Relaxed surfaces of Ca2Si5N8 (Cc)

Miller indices refer to the conventional cell with roughly a = 14.4 Å, b = 5.6 Å, c = 9.7 Å, beta = 112.0°. A slab's termination, or an adsorbate's site, needn't be the most stable one. Unless it was free, the lattice is the bulk crystal's, which may come from another functional.

A (110) slab (8 Ca, 32 N and 20 Si atoms), relaxed in r2SCAN+rVV10 with the first 22 atoms held:
60
Lattice="7.6882 0 0 -3.3785 9.0482 0 0 0 25.2401" pbc="T T F"
Si 6.026 1.238 11.067
Si 0.669 3.29 11.094
N 0.337 5.013 11.146
Ca 3.006 7.158 11.058
Si -1.031 7.81 11.12
N 1.968 0.467 11.293
N 4.472 1.908 11.461
Ca 5.521 4.344 11.577
N 6.892 0.363 12.29
Si 0.793 0.881 12.577
N 1.017 2.609 12.676
Si 0.529 5.843 12.7
N -0.573 7.187 12.663
N 2.149 6.195 13.067
Ca 3.661 2.248 13.68
N 4.637 4.676 13.723
N -0.229 4.78 13.905
N 1.391 0.23 14.081
Si 0.776 3.4 14.222
Si 3.094 5.298 14.216
Si -0.9 7.929 14.187
Ca 2.758 8.467 14.299
N 1.494 7.907 7.502
Si 2.585 6.752 7.878
N 4.221 6.94 7.967
N 3.636 2.415 8.24
Ca 5.906 3.168 8.456
N -0.974 5.388 8.583
N 1.91 5.36 8.716
N 3.361 1.144 8.9
Si 1.136 8.743 8.901
Si 5.204 6.018 9.048
Ca -2.876 9.029 8.996
Si 2.946 3.919 9.104
Si 0.346 5.831 9.487
N 4.379 4.614 9.586
N 5.945 0.185 9.706
N 0.347 7.554 10.034
N 2.124 3.036 10.296
N -0.714 2.568 10.495
N -2.393 7.073 10.453
Si 3.057 1.624 10.587
N 2.256 3.923 14.839
Si -1.738 5.028 14.769
N 0.522 8.335 14.957
N -1.699 6.744 15.253
N 0.132 2.27 15.351
N 5.044 1.652 15.568
N 3.208 6.342 15.639
Si 1.13 0.911 15.708
Si 3.991 0.425 16.235
Si 6.347 2.563 16.156
Si 4.602 7.061 16.245
N 5.956 4.183 16.272
Ca 0.89 6.475 16.3
N 2.539 1.245 16.539
N 4.323 8.785 16.478
Ca 3.566 3.451 16.638
Si 6.343 0.475 17.313
N 1.562 8.617 17.424

A (11-1) slab (12 Ca, 48 N and 30 Si atoms), relaxed in r2SCAN+rVV10 with the first 34 atoms held:
90
Lattice="7.6882 0 0 2.2761 9.7602 0 0 0 29.2111" pbc="T T F"
N 5.992 6.748 12.146
N 5.082 9.395 12.287
N 1.391 2.159 12.387
N 7.756 4.547 12.362
N 4.948 4.304 12.876
Ca 3.487 6.407 12.866
Ca 6.136 1.586 13
Si 6.324 5.257 13.012
Si 6.183 8.274 13.028
Si 2.479 1.07 13.19
N 7.803 8.766 13.153
Si 1.036 3.562 13.417
N 3.905 1.867 13.531
Si 3.992 3.5 14.073
N 2.438 4.277 14.054
N 2.603 7.822 14.513
N 5.426 8.007 14.613
Si 8.749 8.611 14.603
N 1.698 0.626 14.695
N 7.623 2.965 14.671
N 6.672 5.514 14.715
Si 3.914 8.699 15.14
N 6.648 0.45 15.238
Si 8.003 1.426 15.425
Si 6.448 3.994 15.543
N 4.858 3.403 15.574
Si 6.43 7.002 15.611
Ca 4.351 0.839 15.717
Ca 1.627 5.738 15.759
N 7.907 7.748 15.835
N 3.958 8.824 16.924
N 0.772 1.711 17.065
N 5.723 6.624 17.139
N 7.046 4.236 17.165
N 7.146 7.349 7.478
N 2.224 2.703 7.624
N 5.436 9.753 7.724
Ca 4.946 4.07 7.915
Ca 2.925 9.026 8.035
N 6.897 2.612 8.065
Si 6.756 8.815 8.257
Si 0.787 2.999 8.354
N 2.235 6.634 8.378
Si 8.272 6.636 8.41
Si 3.031 1.486 8.536
N 8.266 9.626 8.625
Si 6.028 1.51 9.157
N 4.447 2.202 9.223
N 4.716 5.696 9.69
Si 3.168 6.479 9.838
N 1.94 0.916 9.922
N 7.568 6.024 9.888
N 6.075 8.342 9.933
N 1.021 3.438 10.009
Si 5.987 6.641 10.322
N 3.306 8.107 10.422
Si 4.654 9.124 10.604
N 6.84 1.381 10.744
Si 0.767 1.901 10.783
Si 8.513 4.94 10.843
Ca 8.646 8.684 10.838
Ca 3.665 3.569 10.973
N 2.345 5.595 11.072
Ca 9.134 8.585 17.635
Si 1.899 0.59 17.726
Ca 3.912 3.662 17.667
N 2.93 6.332 17.742
Si 4.283 7.355 17.833
N 3.498 1.106 17.94
Si 8.101 3.091 18.014
Si 6.726 5.673 18.184
N 1.773 3.939 18.465
Si 1.912 5.595 18.95
N 8.066 6.414 18.913
N 1.009 0.221 19.084
N 5.834 0.121 19.44
Si 4.287 0.912 19.491
N 5.63 5.023 19.481
N 7.339 2.561 19.633
N 4.564 7.603 19.632
Si 5.874 3.368 19.858
Si 7.343 0.67 20.045
N 4.464 2.588 19.964
Si 4.321 6.013 20.245
N 2.804 5.37 20.448
Si 4.053 9.268 20.452
Ca 2.241 2.972 20.608
Ca 7.155 8.064 20.558
N 3.332 0.14 20.688
N 2.664 9.687 21.419

A (11-2) slab (12 Ca, 48 N and 30 Si atoms), relaxed in r2SCAN+rVV10 with the first 38 atoms held:
90
Lattice="7.6882 0 0 0.2425 12.7641 0 0 0 26.7566" pbc="T T F"
Ca 1.627 7.72 11.238
N 3.958 11.018 11.163
N 5.527 0.502 11.342
N 7.623 4.742 11.267
Si 4.15 12.763 11.41
Si 6.448 6.022 11.691
N 4.858 5.485 11.94
Ca 1.454 10.971 11.958
N 1.698 2.581 12.165
N 5.723 9.058 12.187
Si 0.314 3.596 12.543
Si 4.29 9.96 12.524
Si 6.472 0.9 12.744
N 6.648 2.621 12.734
N 2.914 9.024 12.755
N 0.327 0.136 12.956
N 3.15 0.344 12.979
Ca 4.351 3.161 13.032
N 7.046 6.853 13.104
Si 1.638 1.183 13.209
Si 6.69 8.539 13.534
Ca 4.103 6.55 13.887
N 0.404 9.441 13.857
N 0.772 4.475 13.956
N 4.638 10.835 14.007
N 5.631 0.561 14.209
Si 1.958 8.727 14.166
Si 0.445 6.143 14.256
N 1.871 7.01 14.275
Si 4.397 12.55 14.281
N 1.682 1.967 14.816
N 5.589 8.455 14.921
Ca 7.282 11.433 14.891
N 3.494 4.215 14.995
Si 1.874 3.712 15.063
Si 4.414 9.736 15.344
Ca 6.866 1.921 15.611
N 2.824 9.199 15.593
N 5.685 7.353 7.624
N 7.765 9.538 7.751
Si 6.345 8.805 7.988
Ca 3.37 6.918 8.262
N 0.193 5.583 8.556
N 4.033 11.653 8.557
Si 6.324 6.244 8.789
N 5.042 5.195 9.133
Si 1.088 9.937 9.053
Si 2.666 12.413 9.114
N 2.627 9.127 9.25
N 1.19 11.695 9.217
N 5.484 9.499 9.369
Ca 6.481 11.777 9.417
Si 3.915 10.217 9.482
N 1.174 3.116 9.561
Si 1.042 4.809 9.809
Ca 6.206 2.988 10.115
N 2.477 5.718 10.206
N 2.791 0.789 10.306
N 6.629 7.14 10.372
Si 2.403 2.478 10.531
Si 4.015 4.948 10.485
N 0.251 9.611 10.577
N 3.901 3.251 10.695
Si 6.453 8.832 10.652
N 7.322 6.279 15.843
N 3.668 12.72 15.847
Si 2.047 0.939 16.159
N 4.547 6.385 16.292
Si 5.927 7.347 16.273
Si 7.227 4.723 16.437
N 0.664 0.01 16.5
Si 4.311 4.714 16.454
N 1.03 3.979 16.597
Ca 2.314 6.961 16.633
N 5.861 3.854 16.666
N 5.027 10.565 16.796
Ca 2.081 10.655 17.306
Si 4.616 12.249 17.273
N 5.75 0.459 17.531
N 6.462 8.169 17.63
Si 6.357 9.784 17.594
N 2.451 1.849 17.675
N 3.458 4.365 17.899
Si 7.542 12.559 17.942
Si 2.002 3.539 18.03
N 7.544 10.826 17.978
Ca 4.864 2.471 18.397
N 3.437 12.164 18.541
Si 1.983 0.526 18.713
N 0.45 0.465 19.264
